Relaxed point defects in AgAu2O15Sc6Ga3 (Cmc21)

Each is one defect in a periodic cell, named by the atoms that it adds and removes. Nearby atoms may have rearranged, and its site needn't be the most stable one. Unless it was free, the lattice is the bulk crystal's, which may come from another functional.

Ag in place of one O atom (Ag7Au12Ga18O89Sc36, charge -1), loosely relaxed in r2SCAN:
162
Lattice="-9.7895 0 0 -4.8947 -8.4784 0 0 0 23.925" pbc="T T T"
O -11.298 -8.476 2.024
O -8.154 -8.47 2.027
O -6.393 -5.644 2.028
O -3.262 -5.647 2.023
O -11.293 -2.822 2.023
O -8.151 -2.817 2.029
O -14.605 -8.358 2.08
O -9.718 -5.536 2.08
O -4.828 -2.711 2.08
Sc -11.344 -6.547 2.909
Sc -8.092 -6.542 2.928
Sc -6.442 -3.72 2.937
Sc -3.209 -3.722 2.92
Sc -8.098 -0.89 2.94
Sc -1.544 -0.887 2.908
Sc -4.818 -6.564 3.24
Sc -9.716 -3.741 3.226
Sc -4.83 -0.918 3.225
O -12.871 -7.528 4.041
O -6.548 -7.545 4.026
O -9.727 -7.398 4.011
O -11.467 -4.725 4.025
O -7.979 -4.711 4.019
O -4.815 -4.575 4.039
O -6.568 -1.896 4.032
O -3.081 -1.889 4.018
O -9.724 -1.744 4.019
O -4.812 -6.554 5.706
O -9.713 -3.737 5.656
O -4.828 -0.909 5.659
Ga -9.691 -7.509 5.938
Ga -11.348 -4.656 5.95
Ga -3.185 -1.817 5.941
Ga -12.976 -7.477 6.001
Ga -6.443 -7.478 5.98
Ga -8.071 -4.656 5.965
Ga -4.814 -4.687 6.007
Ga -9.7 -1.85 5.953
Ga -6.453 -1.839 5.984
O -11.323 -6.554 6.149
O -8.077 -6.545 6.069
O -6.424 -3.73 6.11
O -3.202 -3.709 6.136
O -8.083 -0.874 6.106
O -1.54 -0.884 6.119
O -9.653 -7.661 7.858
O -6.343 -7.389 7.913
O -11.263 -4.595 7.875
O -8.171 -4.593 7.875
O -9.693 -2.01 7.855
O -6.365 -1.786 7.902
O -3.293 -1.727 7.857
O -13.059 -7.381 7.953
O -4.779 -4.823 7.972
Sc -11.248 -6.586 8.621
Sc -3.211 -3.627 8.673
Sc -1.522 -0.877 8.714
Sc -8.07 -6.54 8.792
Sc -6.436 -3.722 8.825
Sc -8.099 -0.891 8.809
Sc -9.719 -3.741 9.092
Sc -4.816 -0.911 9.134
Sc -4.846 -6.601 9.274
O -9.669 -5.709 9.794
O -4.805 -2.846 9.828
O -9.729 -0.139 9.759
O -11.393 -8.383 9.875
O -8.002 -8.404 9.903
O -6.616 -5.53 9.912
O -8.026 -2.755 9.915
O -1.596 -2.638 9.872
Ag -12.129 -5.17 10.862
Au -8.128 -8.457 11.936
Au -11.455 -8.381 11.924
Ag -9.636 -5.832 11.944
Ag -4.667 -3.346 11.934
Au -1.669 -2.746 11.934
Ag -9.902 -0.464 11.946
Au -4.237 -6.43 12.004
Au -6.757 -5.558 11.983
Au -8.157 -2.82 11.954
O -11.444 -8.475 13.973
O -6.61 -5.641 14.043
O -4.968 -2.95 14.037
O -8.302 -2.831 13.995
O -1.658 -2.843 13.976
O -3.392 -0.009 13.972
O -9.887 -5.758 14.058
O -0.106 -0.168 14.149
O -3.4 -5.629 14.171
Sc -13.158 -7.561 14.879
Sc -6.596 -7.589 14.909
Sc -11.519 -4.772 14.929
Sc -8.265 -4.75 14.923
Sc -6.59 -1.932 14.868
Sc -3.362 -1.934 14.883
Sc -9.877 -7.559 15.174
Sc -4.952 -4.739 15.201
Sc -9.868 -1.901 15.231
O -5.008 -6.738 16.039
O -11.571 -6.622 16.039
O -8.155 -6.601 16.029
O -9.874 -3.898 16.035
O -6.715 -3.731 16.027
O -3.236 -3.703 16.048
O -4.973 -1.068 16.005
O -8.105 -0.942 16.024
O -1.847 -0.947 16.038
O -4.961 -4.733 17.719
O -9.86 -1.9 17.718
O -9.854 -7.571 17.752
Ga -6.601 -3.796 17.941
Ga -8.214 -0.971 17.94
Ga -4.963 -0.969 17.94
Ga -11.49 -6.636 17.957
Ga -8.226 -6.63 17.954
Ga -4.972 -6.62 17.952
Ga -9.861 -3.792 17.953
Ga -3.327 -3.795 17.96
Ga -1.714 -0.975 17.954
O -13.131 -7.567 18.138
O -6.597 -7.572 18.149
O -11.486 -4.749 18.125
O -8.232 -4.745 18.128
O -6.581 -1.914 18.149
O -3.346 -1.912 18.173
O -11.405 -6.68 19.907
O -8.304 -6.677 19.91
O -4.963 -6.5 19.902
O -6.51 -3.861 19.898
O -3.406 -3.864 19.906
O -9.857 -3.677 19.901
O -8.306 -1.032 19.896
O -1.609 -1.031 19.906
O -4.964 -0.846 19.909
Sc -13.135 -7.574 20.76
Sc -6.58 -7.574 20.77
Sc -11.474 -4.748 20.782
Sc -8.238 -4.746 20.771
Sc -6.578 -1.921 20.76
Sc -3.347 -1.919 20.756
Sc -9.857 -7.552 21.072
Sc -4.964 -4.724 21.072
Sc -9.855 -1.897 21.072
O -4.955 -8.432 21.838
O -9.851 -5.606 21.843
O -4.957 -2.782 21.836
O -13.057 -5.718 21.893
O -6.654 -5.716 21.899
O -8.157 -2.887 21.893
O -1.76 -2.888 21.895
O -6.659 -0.064 21.894
O -3.263 -0.064 21.893
Ag -4.87 -8.354 23.916
Au -13.051 -5.681 23.915
Au -6.529 -5.676 23.921
Ag -9.768 -5.527 23.918
Au -8.152 -2.851 23.919
Au -11.427 -2.848 23.916
Ag -4.882 -2.704 23.914
Au -6.537 -0.027 23.915
Au -3.256 -0.03 23.916

Ag in place of one O atom (Ag7Au12Ga18O89Sc36, charge +2, atomic moments summing to 0.8 μB), loosely relaxed in r2SCAN:
162
Lattice="-9.7895 0 0 -4.8947 -8.4784 0 0 0 23.925" pbc="T T T"
O -6.46 -5.67 2.039
O -3.326 -5.681 2.032
O -11.355 -2.861 2.037
O -8.218 -2.855 2.04
O -6.47 -0.034 2.039
O -3.325 -0.029 2.034
O -4.882 -8.4 2.091
O -9.789 -5.567 2.092
O -4.899 -2.75 2.096
Sc -11.412 -6.582 2.902
Sc -8.162 -6.576 2.903
Sc -6.516 -3.753 2.931
Sc -3.274 -3.758 2.908
Sc -8.165 -0.932 2.928
Sc -1.613 -0.928 2.897
Sc -4.888 -6.599 3.207
Sc -9.788 -3.778 3.216
Sc -4.899 -0.956 3.208
O -6.619 -7.577 4.036
O -9.792 -7.429 4.027
O -3.148 -1.93 4.033
O -12.942 -7.567 4.066
O -11.536 -4.764 4.068
O -8.052 -4.743 4.06
O -4.884 -4.609 4.069
O -6.644 -1.935 4.071
O -9.787 -1.787 4.057
O -4.898 -0.95 5.711
O -4.895 -6.596 5.782
O -9.801 -3.78 5.78
Ga -9.756 -7.549 5.918
Ga -6.529 -7.529 5.95
Ga -3.252 -1.856 5.927
Ga -13.055 -7.524 5.984
Ga -11.432 -4.71 5.978
Ga -8.146 -4.703 5.976
Ga -4.885 -4.719 5.991
Ga -9.784 -1.882 5.966
Ga -6.529 -1.877 5.993
O -11.394 -6.609 6.233
O -8.149 -6.587 6.152
O -6.498 -3.772 6.233
O -3.269 -3.742 6.227
O -8.163 -0.913 6.218
O -1.621 -0.924 6.182
O -9.724 -7.706 7.885
O -6.448 -7.461 7.943
O -8.252 -4.656 7.931
O -9.791 -2.02 7.919
O -6.431 -1.807 7.947
O -3.374 -1.767 7.891
O -13.152 -7.409 8.005
O -4.832 -4.87 8.014
O -11.39 -4.683 7.98
Sc -11.296 -6.689 8.581
Sc -3.293 -3.619 8.64
Sc -8.162 -6.587 8.801
Sc -6.505 -3.753 8.793
Sc -8.171 -0.934 8.806
Sc -1.617 -0.93 8.764
Sc -4.991 -6.669 9.134
Sc -9.772 -3.766 9.074
Sc -4.896 -0.955 9.165
O -11.473 -8.387 9.892
O -8.085 -8.447 9.925
O -9.814 -5.75 9.858
O -6.649 -5.596 9.928
O -4.858 -2.904 9.857
O -8.088 -2.789 9.921
O -1.723 -2.772 9.893
O -9.823 -0.138 9.86
Ag -11.739 -5.222 11.105
Au -11.502 -8.295 11.931
Au -4.056 -6.233 11.945
Ag -4.776 -2.984 11.95
Au -1.697 -2.678 11.941
Ag -9.347 -5.934 12.004
Au -6.627 -5.536 11.956
Au -8.138 -2.846 11.955
Ag -9.834 -0.292 11.96
Au -3.253 -0.067 11.952
O -11.45 -8.391 13.951
O -9.725 -5.677 14.045
O -6.557 -5.581 13.97
O -8.22 -2.873 13.969
O -4.834 -2.864 14.023
O -1.651 -2.753 13.954
O -3.329 -0.054 13.966
O -9.749 -0.039 14.028
O -3.335 -5.708 14.051
Sc -6.529 -7.553 14.838
Sc -11.439 -4.736 14.813
Sc -6.523 -1.895 14.81
Sc -9.805 -7.523 15.089
Sc -4.88 -4.703 15.102
Sc -9.796 -1.871 15.099
Sc -3.296 -1.897 15.145
Sc -13.08 -7.525 15.153
Sc -8.189 -4.716 15.178
O -8.075 -6.675 15.987
O -5.028 -6.637 15.995
O -11.409 -6.503 15.993
O -9.905 -3.792 15.983
O -3.166 -3.822 15.992
O -6.532 -3.662 15.983
O -8.068 -1.019 15.979
O -5.005 -0.969 15.977
O -1.644 -0.853 15.983
O -13.064 -7.536 17.718
O -8.17 -4.715 17.711
O -3.278 -1.883 17.736
O -9.792 -7.533 17.812
O -4.895 -4.704 17.787
O -9.794 -1.875 17.798
Ga -11.427 -6.599 17.941
Ga -8.161 -6.598 17.944
Ga -4.902 -6.589 17.942
Ga -9.795 -3.76 17.935
Ga -6.533 -3.771 17.931
Ga -3.263 -3.768 17.943
Ga -8.158 -0.942 17.932
Ga -4.901 -0.935 17.937
Ga -1.642 -0.947 17.937
O -6.528 -7.543 18.189
O -11.419 -4.713 18.186
O -6.524 -1.885 18.183
O -11.455 -6.704 19.873
O -8.238 -6.533 19.876
O -4.808 -6.536 19.873
O -6.559 -3.879 19.867
O -9.698 -3.712 19.87
O -3.345 -3.711 19.875
O -1.664 -1.054 19.874
O -8.238 -0.883 19.87
O -4.808 -0.886 19.877
Sc -6.523 -7.545 20.683
Sc -11.416 -4.717 20.682
Sc -6.523 -1.891 20.679
Sc -13.076 -7.543 20.994
Sc -9.801 -7.52 20.962
Sc -8.181 -4.714 20.997
Sc -4.907 -4.693 20.962
Sc -9.8 -1.867 20.959
Sc -3.288 -1.889 20.996
O -4.97 -8.449 21.831
O -9.865 -5.622 21.832
O -4.972 -2.798 21.832
O -8.112 -8.435 21.894
O -6.529 -5.714 21.895
O -13.008 -5.61 21.892
O -11.423 -2.89 21.894
O -8.113 -2.782 21.895
O -6.531 -0.062 21.895
Au -8.156 -8.472 23.919
Ag -4.943 -8.4 23.915
Au -6.499 -5.683 23.921
Ag -9.845 -5.569 23.916
Au -3.266 -5.649 23.915
Au -11.391 -2.864 23.92
Au -8.159 -2.819 23.922
Ag -4.961 -2.751 23.918
Au -6.506 -0.041 23.921

Ag in place of one O atom (Ag7Au12Ga18O89Sc36, charge -2, atomic moments summing to 0.7 μB), loosely relaxed in r2SCAN:
162
Lattice="-9.7895 0 0 -4.8947 -8.4784 0 0 0 23.925" pbc="T T T"
Au -8.162 -8.473 0.002
Au -6.573 -5.693 -0.001
Au -3.275 -5.653 -0.001
Ag -9.722 -5.534 0.003
Au -1.673 -2.866 0.008
Ag -4.839 -2.712 0.002
O -8.215 -8.439 2.032
O -6.513 -5.716 2.03
O -3.323 -5.617 2.028
O -11.399 -2.898 2.039
O -8.218 -2.808 2.008
O -6.494 -0.061 2.002
O -14.623 -8.415 2.051
O -9.712 -5.594 2.088
O -4.827 -2.772 2.092
Sc -11.396 -6.576 2.824
Sc -6.501 -3.759 2.847
Sc -1.609 -0.928 2.816
Sc -8.156 -0.925 3.016
Sc -8.155 -6.573 3.141
Sc -3.27 -3.761 3.147
Sc -4.879 -6.597 3.158
Sc -9.779 -3.78 3.18
Sc -4.886 -0.955 3.167
O -6.522 -7.641 4.002
O -12.933 -7.508 4.013
O -9.879 -7.481 3.988
O -11.444 -4.825 4.014
O -4.976 -4.662 4.022
O -8.028 -4.636 4.015
O -6.588 -1.961 4.012
O -9.832 -1.802 4.004
O -3.125 -1.824 4.005
O -8.156 -6.579 5.713
O -9.796 -3.789 5.715
O -4.89 -0.959 5.694
O -4.885 -6.591 5.77
O -3.266 -3.763 5.753
Ga -9.761 -7.556 5.913
Ga -6.528 -7.521 5.937
Ga -9.777 -1.891 5.925
Ga -3.259 -1.88 5.943
Ga -13.038 -7.515 5.959
Ga -11.428 -4.7 5.976
Ga -8.137 -4.696 5.963
Ga -4.868 -4.72 6.016
Ga -6.525 -1.88 5.957
O -8.156 -0.911 5.95
O -11.38 -6.593 6.196
O -6.481 -3.77 6.199
O -1.624 -0.93 6.196
O -9.652 -7.663 7.821
O -6.573 -7.377 7.846
O -9.711 -2.047 7.816
O -13.126 -7.454 7.916
O -8.232 -4.732 7.859
O -11.506 -4.6 7.911
O -3.389 -1.937 7.852
O -6.491 -1.778 7.874
O -4.739 -4.798 7.968
Sc -11.296 -6.654 8.566
Sc -1.624 -0.934 8.608
Sc -6.504 -3.74 8.757
Sc -8.184 -0.932 8.899
Sc -4.983 -6.667 9.04
Sc -8.17 -6.583 9.012
Sc -9.795 -3.775 9.015
Sc -3.289 -3.638 9.023
Sc -4.91 -0.962 9.077
O -0.102 -0.134 9.618
O -9.864 -5.724 9.675
O -11.425 -8.39 9.834
O -6.583 -5.555 9.882
O -8.106 -2.839 9.877
O -4.969 -2.834 9.86
O -1.61 -2.625 9.861
O -3.188 -0.043 9.888
Ag -11.543 -5.125 11.338
Au -3.958 -6.365 11.555
Au -11.473 -8.278 11.924
Au -8.227 -2.927 11.944
Ag -9.607 -0.41 11.94
Au -3.244 -0.015 11.944
Ag -9.126 -5.82 12.049
Au -6.495 -5.606 11.96
Ag -4.251 -3.623 11.978
Au -1.582 -2.535 11.964
O -11.388 -8.433 13.995
O -8.245 -8.443 13.995
O -6.493 -5.624 14.024
O -4.919 -2.897 14.038
O -8.255 -2.796 14.005
O -1.59 -2.747 14.025
O -3.365 -5.616 14.132
O -9.871 -5.734 14.185
O -0.059 -0.09 14.197
Sc -6.543 -7.552 14.936
Sc -13.112 -7.515 14.888
Sc -11.483 -4.73 14.92
Sc -8.22 -4.72 14.908
Sc -6.537 -1.896 14.857
Sc -3.323 -1.888 14.894
Sc -9.843 -7.509 15.208
Sc -4.897 -4.701 15.177
Sc -9.821 -1.852 15.241
O -6.673 -3.71 16.033
O -4.934 -1.045 16.034
O -8.047 -0.906 16.047
O -4.957 -6.682 16.073
O -11.571 -6.578 16.074
O -8.083 -6.551 16.054
O -9.819 -3.851 16.053
O -3.194 -3.675 16.056
O -1.814 -0.893 16.072
O -9.821 -1.86 17.737
O -9.817 -7.532 17.755
O -4.92 -4.689 17.756
Ga -6.562 -3.766 17.94
Ga -8.173 -0.938 17.948
Ga -4.924 -0.939 17.949
Ga -11.458 -6.597 17.972
Ga -8.185 -6.594 17.965
Ga -4.931 -6.579 17.966
Ga -9.823 -3.756 17.956
Ga -3.287 -3.762 17.967
Ga -1.676 -0.939 17.972
O -13.095 -7.535 18.198
O -6.555 -7.535 18.199
O -11.447 -4.709 18.154
O -8.194 -4.708 18.175
O -6.543 -1.886 18.194
O -3.306 -1.882 18.2
O -11.362 -6.641 19.923
O -8.282 -6.649 19.922
O -4.93 -6.453 19.92
O -6.469 -3.832 19.913
O -3.371 -3.829 19.928
O -9.829 -3.635 19.913
O -8.279 -1.006 19.909
O -1.576 -1.003 19.924
O -4.924 -0.803 19.92
Sc -13.102 -7.538 20.746
Sc -6.543 -1.888 20.744
Sc -6.547 -7.536 20.761
Sc -11.44 -4.71 20.791
Sc -8.205 -4.709 20.759
Sc -3.314 -1.885 20.767
Sc -9.824 -7.515 21.094
Sc -4.932 -4.687 21.093
Sc -9.822 -1.862 21.087
O -4.922 -8.392 21.833
O -4.927 -2.74 21.847
O -13.021 -5.687 21.905
O -6.628 -5.683 21.902
O -9.815 -5.566 21.854
O -8.121 -2.857 21.889
O -1.728 -2.853 21.912
O -6.633 -0.033 21.885
O -3.226 -0.028 21.904
Ag -4.857 -8.353 23.901
Au -8.166 -2.833 23.907
Au -6.569 -0.04 23.901

Ag in place of one Ga atom (Ag7Au12Ga17O90Sc36, charge -2), loosely relaxed in r2SCAN:
162
Lattice="-9.7895 0 0 -4.8947 -8.4784 0 0 0 23.925" pbc="T T T"
Ag -4.902 -2.705 0.001
O -4.985 -8.42 2.016
O -6.518 -5.649 2.015
O -3.349 -5.585 1.957
O -8.232 -2.862 1.997
O -11.37 -2.849 2.019
O -6.432 -0.044 1.956
O -3.359 -0.017 2.005
O -9.785 -5.552 2.058
O -4.919 -2.719 2.073
Sc -11.447 -6.562 2.863
Sc -8.205 -0.894 2.861
Sc -8.201 -6.577 2.969
Sc -6.527 -3.725 2.969
Sc -3.296 -3.732 2.969
Sc -1.647 -0.922 2.959
Sc -9.802 -3.77 3.25
Sc -4.92 -0.936 3.243
Sc -4.952 -6.576 3.257
O -13.009 -7.537 3.701
O -6.696 -7.611 3.981
O -9.852 -7.434 4.028
O -11.523 -4.771 4.024
O -8.079 -4.737 4.036
O -4.904 -4.551 3.98
O -6.666 -1.873 4.03
O -3.194 -1.906 4.027
O -9.774 -1.774 4.022
O -5.139 -6.463 5.569
O -9.792 -3.772 5.732
O -4.884 -0.957 5.738
Ag -12.952 -7.57 5.846
Ga -9.756 -7.549 5.992
Ga -6.538 -7.536 5.991
Ga -11.422 -4.682 5.997
Ga -8.152 -4.709 5.999
Ga -4.897 -4.713 5.99
Ga -9.811 -1.904 5.989
Ga -6.517 -1.902 5.994
Ga -3.259 -1.885 6.016
O -8.151 -6.593 6.104
O -6.514 -3.773 6.104
O -3.274 -3.759 6.057
O -1.637 -0.941 6.069
O -11.108 -6.418 6.408
O -8.167 -1.265 6.402
O -6.432 -7.513 7.948
O -4.858 -4.823 7.949
O -8.214 -4.664 7.945
O -9.675 -7.737 7.979
O -11.379 -4.551 7.995
O -9.897 -2.031 7.991
O -6.33 -1.883 7.98
O -3.303 -1.86 7.964
O -13.085 -7.501 8.101
Sc -11.359 -6.599 8.692
Sc -8.146 -0.964 8.694
Sc -8.137 -6.605 8.84
Sc -6.477 -3.78 8.842
Sc -3.261 -3.774 8.904
Sc -1.602 -0.947 8.889
Sc -4.825 -6.651 9.094
Sc -9.791 -3.784 9.111
Sc -4.865 -0.977 9.143
O -11.436 -8.474 9.945
O -9.775 -5.739 9.87
O -8.078 -2.803 9.939
O -9.772 -0.103 9.907
O -8.063 -8.449 10.005
O -12.958 -5.621 9.979
O -6.554 -5.642 9.965
O -4.883 -2.924 9.952
O -1.683 -2.801 10.031
Ag -9.816 -5.791 11.948
Au -11.403 -8.459 11.957
Au -8.131 -8.452 12.01
Au -13.024 -5.636 11.987
Au -6.512 -5.632 11.98
Ag -4.903 -2.957 12.01
Au -8.137 -2.802 11.959
Au -1.627 -2.796 12.03
Ag -9.769 -0.125 11.97
O -11.361 -8.446 14.012
O -8.222 -8.449 14.046
O -6.46 -5.621 14.025
O -3.327 -5.619 14.031
O -8.222 -2.789 14.011
O -9.798 -5.731 14.059
O -4.895 -2.905 14.093
O -11.358 -2.789 14.061
O -9.793 -0.079 14.069
Sc -13.064 -7.547 14.889
Sc -6.517 -7.545 14.907
Sc -11.413 -4.723 14.91
Sc -8.173 -4.719 14.883
Sc -6.522 -1.891 14.899
Sc -3.277 -1.894 14.929
Sc -9.795 -7.525 15.205
Sc -4.899 -4.701 15.219
Sc -9.791 -1.872 15.216
O -4.892 -6.696 16.019
O -11.527 -6.555 16.018
O -8.061 -6.541 16.016
O -9.781 -3.87 16.016
O -6.639 -3.724 16.018
O -3.164 -3.729 16.027
O -4.905 -1.035 16.02
O -8.055 -0.893 16.018
O -1.73 -0.891 16.027
O -9.789 -7.53 17.7
O -4.897 -4.703 17.699
O -9.791 -1.879 17.698
Ga -11.425 -6.594 17.948
Ga -8.156 -6.594 17.949
Ga -4.898 -6.591 17.945
Ga -9.79 -3.766 17.948
Ga -6.534 -3.769 17.949
Ga -8.155 -0.944 17.947
Ga -3.26 -3.768 17.958
Ga -4.896 -0.938 17.951
Ga -1.637 -0.942 17.958
O -13.059 -7.538 18.113
O -6.524 -7.537 18.098
O -11.417 -4.712 18.094
O -8.164 -4.712 18.112
O -6.522 -1.886 18.101
O -3.27 -1.885 18.091
O -8.244 -6.655 19.884
O -11.335 -6.646 19.879
O -4.908 -6.468 19.878
O -6.445 -3.827 19.884
O -3.348 -3.821 19.888
O -9.798 -3.647 19.883
O -8.247 -1.009 19.878
O -1.558 -1.001 19.888
O -4.894 -0.825 19.885
Sc -13.073 -7.541 20.752
Sc -6.522 -7.54 20.781
Sc -11.414 -4.715 20.785
Sc -8.176 -4.716 20.773
Sc -6.52 -1.893 20.776
Sc -3.282 -1.89 20.797
Sc -9.796 -7.521 21.071
Sc -4.904 -4.697 21.076
Sc -9.796 -1.872 21.074
O -4.894 -8.4 21.806
O -12.996 -5.693 21.848
O -9.791 -5.577 21.822
O -4.902 -2.753 21.83
O -6.604 -0.033 21.844
O -6.599 -5.687 21.874
O -8.1 -2.862 21.866
O -1.699 -2.86 21.88
O -3.206 -0.03 21.874
Ag -4.933 -8.358 23.887
Au -6.559 -5.664 23.917
Au -3.288 -5.641 23.879
Ag -9.775 -5.522 23.913
Au -8.174 -2.861 23.904
Au -1.646 -2.844 23.922
Au -6.529 -0.028 23.875
Au -3.293 -0.022 23.913

Ag in place of one Ga atom (Ag7Au12Ga17O90Sc36, charge -1, atomic moments summing to 0.9 μB), loosely relaxed in r2SCAN:
162
Lattice="-9.7895 0 0 -4.8947 -8.4784 0 0 0 23.925" pbc="T T T"
Au -6.548 -5.668 -0.001
Au -1.644 -2.844 0.002
Ag -4.897 -2.705 -0.002
O -6.499 -5.662 2.028
O -3.347 -5.646 2.005
O -11.365 -2.853 2.028
O -8.23 -2.857 2.013
O -6.466 -0.028 1.991
O -3.349 -0.021 2.013
O -4.933 -8.396 2.066
O -9.788 -5.561 2.072
O -4.91 -2.73 2.075
Sc -11.425 -6.565 2.889
Sc -8.19 -0.918 2.895
Sc -1.638 -0.925 2.947
Sc -8.19 -6.581 2.954
Sc -6.523 -3.735 2.951
Sc -3.288 -3.741 2.957
Sc -9.796 -3.775 3.245
Sc -4.908 -0.943 3.233
Sc -4.942 -6.58 3.264
O -12.978 -7.556 3.888
O -6.686 -7.609 4
O -9.831 -7.442 4.035
O -11.522 -4.77 4.035
O -8.07 -4.743 4.041
O -4.9 -4.558 3.997
O -6.647 -1.89 4.035
O -3.184 -1.912 4.032
O -9.779 -1.78 4.033
O -5.122 -6.47 5.592
O -9.788 -3.775 5.734
O -4.884 -0.957 5.743
Ga -9.752 -7.552 5.987
Ag -13.042 -7.52 5.952
Ga -6.552 -7.543 5.987
Ga -11.417 -4.68 5.996
Ga -8.151 -4.709 5.995
Ga -4.9 -4.692 5.985
Ga -9.81 -1.91 5.99
Ga -6.51 -1.904 5.99
Ga -3.257 -1.885 6.008
O -8.155 -6.59 6.116
O -6.519 -3.77 6.116
O -3.269 -3.76 6.071
O -1.633 -0.943 6.085
O -11.175 -6.462 6.339
O -8.161 -1.198 6.33
O -6.429 -7.504 7.941
O -4.861 -4.828 7.94
O -8.218 -4.662 7.94
O -9.697 -7.716 7.964
O -13.109 -7.488 8.022
O -11.364 -4.574 7.974
O -9.867 -2.026 7.972
O -6.356 -1.87 7.965
O -3.307 -1.854 7.957
Sc -11.355 -6.59 8.716
Sc -8.149 -0.973 8.719
Sc -8.141 -6.602 8.835
Sc -6.482 -3.776 8.835
Sc -3.258 -3.771 8.894
Sc -1.601 -0.946 8.879
Sc -4.861 -6.628 9.118
Sc -9.785 -3.784 9.115
Sc -4.87 -0.97 9.137
O -11.463 -8.455 9.915
O -9.779 -5.738 9.863
O -4.884 -2.919 9.927
O -8.078 -2.795 9.926
O -9.755 -0.09 9.887
O -8.067 -8.447 9.98
O -12.956 -5.641 9.951
O -6.56 -5.635 9.951
O -1.679 -2.8 10.002
Au -11.42 -8.456 11.939
Ag -9.816 -5.788 11.949
Au -8.138 -8.455 11.994
Au -13.026 -5.645 11.969
Au -6.514 -5.634 11.973
Ag -4.903 -2.954 11.992
Au -8.141 -2.803 11.952
Au -1.628 -2.802 12.01
Ag -9.771 -0.123 11.962
O -8.219 -8.45 14.026
O -11.365 -8.448 13.988
O -9.798 -5.726 14.05
O -6.465 -5.621 14.01
O -3.324 -5.62 14.009
O -11.362 -2.792 14.038
O -8.22 -2.792 13.996
O -4.896 -2.9 14.074
O -9.795 -0.075 14.057
Sc -13.066 -7.547 14.889
Sc -6.518 -7.546 14.909
Sc -11.414 -4.723 14.911
Sc -8.175 -4.719 14.889
Sc -6.522 -1.891 14.898
Sc -3.28 -1.894 14.925
Sc -9.796 -7.523 15.194
Sc -4.9 -4.699 15.207
Sc -9.792 -1.87 15.206
O -4.893 -6.688 16.009
O -11.525 -6.558 16.009
O -8.065 -6.545 16.008
O -9.784 -3.862 16.008
O -6.634 -3.725 16.009
O -3.168 -3.73 16.017
O -4.906 -1.028 16.009
O -8.059 -0.894 16.008
O -1.728 -0.894 16.017
O -9.791 -7.529 17.703
O -4.897 -4.703 17.701
O -9.791 -1.877 17.701
Ga -11.427 -6.595 17.948
Ga -8.156 -6.594 17.948
Ga -4.897 -6.59 17.945
Ga -9.791 -3.764 17.946
Ga -6.534 -3.769 17.947
Ga -8.155 -0.943 17.946
Ga -4.897 -0.937 17.948
Ga -3.261 -3.769 17.956
Ga -1.638 -0.942 17.956
O -13.059 -7.538 18.101
O -6.524 -7.536 18.09
O -11.417 -4.712 18.085
O -8.165 -4.712 18.103
O -6.523 -1.886 18.093
O -3.27 -1.885 18.082
O -8.239 -6.653 19.887
O -11.345 -6.645 19.887
O -4.904 -6.475 19.885
O -6.45 -3.824 19.888
O -3.344 -3.821 19.891
O -9.799 -3.651 19.888
O -8.243 -1.002 19.885
O -1.562 -0.998 19.891
O -4.896 -0.828 19.887
Sc -13.075 -7.541 20.771
Sc -6.52 -7.541 20.788
Sc -11.415 -4.716 20.792
Sc -8.178 -4.716 20.776
Sc -6.52 -1.892 20.78
Sc -3.284 -1.89 20.795
Sc -9.797 -7.521 21.062
Sc -4.904 -4.696 21.068
Sc -9.797 -1.87 21.068
O -4.897 -8.405 21.829
O -9.791 -5.581 21.829
O -4.901 -2.756 21.834
O -13 -5.687 21.877
O -6.595 -5.684 21.886
O -8.104 -2.859 21.879
O -1.698 -2.858 21.891
O -6.598 -0.032 21.867
O -3.21 -0.03 21.883
Ag -4.908 -8.355 23.917
Au -3.282 -5.665 23.911
Ag -9.777 -5.527 23.918
Au -8.171 -2.854 23.913
Au -6.539 -0.021 23.897
Au -3.284 -0.023 23.916
